Relaxed point defects in Sr2PBr (R-3m)

Each is one defect in a periodic cell, named by the atoms that it adds and removes. Nearby atoms may have rearranged, and its site needn't be the most stable one. Unless it was free, the lattice is the bulk crystal's, which may come from another functional.

One interstitial H atom (Br12HP12Sr24, charge +1), loosely relaxed in r2SCAN+rVV10:
49
Lattice="-8.8917 2.5668 -7.3207 -2.2229 -8.9839 -7.3207 -11.1147 1.2834 7.3207" pbc="T T T"
Br -11.062 -3.904 -11.08
Sr -11.088 -6.477 -8.928
Sr -6.641 -6.472 -8.921
Sr -13.314 -2.626 -8.933
Sr -8.876 -2.63 -8.939
P -17.754 -5.204 -7.397
P -13.311 -5.19 -7.39
P -8.867 -5.198 -7.391
P -11.099 -1.335 -7.399
Sr -8.871 -7.76 -5.852
Sr -11.089 -3.902 -5.852
Sr -6.658 -3.907 -5.852
Sr -13.32 -0.061 -5.858
Sr -8.88 -0.061 -5.859
Sr -4.414 -7.754 -5.847
Sr -19.936 -4.032 -5.792
Sr -15.533 -3.917 -5.843
Br -15.548 -6.471 -3.736
Br -11.084 -6.46 -3.723
Br -6.642 -6.48 -3.734
Br -17.763 -2.635 -3.737
Br -13.307 -2.619 -3.717
Br -8.915 -2.643 -3.686
Br -4.439 -2.614 -3.723
Br -15.526 1.227 -3.722
Br -11.09 1.225 -3.735
Br -6.652 1.205 -3.724
Sr -8.813 -5.271 -1.654
Sr -13.38 -5.219 -1.701
Sr -15.543 -1.332 -1.62
Sr -11.128 -1.253 -1.645
Sr -6.658 -1.346 -1.607
Sr -2.201 -1.334 -1.608
Sr -17.759 2.503 -1.628
Sr -13.295 2.515 -1.619
P -15.495 -3.898 -0.065
P -6.695 -3.913 -0.068
P -17.769 -0.058 -0.076
P -8.896 -0.099 -0.058
P -4.423 -0.057 -0.068
P -13.319 -0.05 -0.066
P -11.07 -3.903 -0.043
H -12.249 -4.586 0.46
Sr -13.393 -2.524 1.537
Sr -15.557 1.217 1.471
Sr -11.094 1.237 1.484
Sr -8.801 -2.591 1.571
Br -11.098 -1.348 3.58
P -11.064 1.265 7.242

One interstitial H atom (Br12HP12Sr24, atomic moments summing to 0.3 μB), relaxed in r2SCAN+rVV10:
49
Lattice="-8.8917 2.5668 -7.3207 -2.2229 -8.9839 -7.3207 -11.1147 1.2834 7.3207" pbc="T T T"
Br -11.079 -3.903 -11.027
Sr -11.091 -6.475 -8.924
Sr -6.648 -6.476 -8.93
Sr -13.315 -2.626 -8.927
Sr -8.866 -2.624 -8.934
P -17.763 -5.19 -7.385
P -13.318 -5.194 -7.387
P -8.869 -5.192 -7.389
P -15.539 -1.353 -7.373
P -11.093 -1.341 -7.393
Sr -4.383 -7.735 -5.863
Sr -6.651 -3.906 -5.854
Sr -8.871 -0.063 -5.856
Sr -8.866 -7.757 -5.848
Sr -19.997 -3.942 -5.837
Sr -15.537 -3.912 -5.839
Sr -11.095 -3.908 -5.849
Sr -13.313 -0.057 -5.848
Br -15.536 -6.473 -3.727
Br -11.091 -6.464 -3.72
Br -6.638 -6.466 -3.73
Br -17.763 -2.627 -3.74
Br -13.305 -2.629 -3.719
Br -8.885 -2.631 -3.736
Br -4.429 -2.627 -3.729
Br -15.538 1.225 -3.736
Br -11.078 1.227 -3.73
Br -6.654 1.224 -3.73
Sr -13.349 -5.211 -1.627
Sr -8.844 -5.208 -1.621
Sr -6.667 -1.353 -1.595
Sr -15.536 -1.336 -1.621
Sr -11.092 -1.311 -1.62
Sr -2.202 -1.342 -1.611
Sr -17.755 2.507 -1.622
Sr -13.31 2.511 -1.607
P -15.548 -3.89 -0.092
P -11.053 -3.886 -0.082
P -17.756 -0.055 -0.071
P -13.314 -0.061 -0.064
P -8.88 -0.054 -0.051
P -4.419 -0.056 -0.064
H -12.314 -4.611 0.491
Sr -13.352 -2.618 1.486
Sr -8.85 -2.614 1.496
Sr -15.544 1.222 1.472
Sr -11.095 1.228 1.482
Br -11.094 -1.344 3.582
P -11.081 1.207 7.226
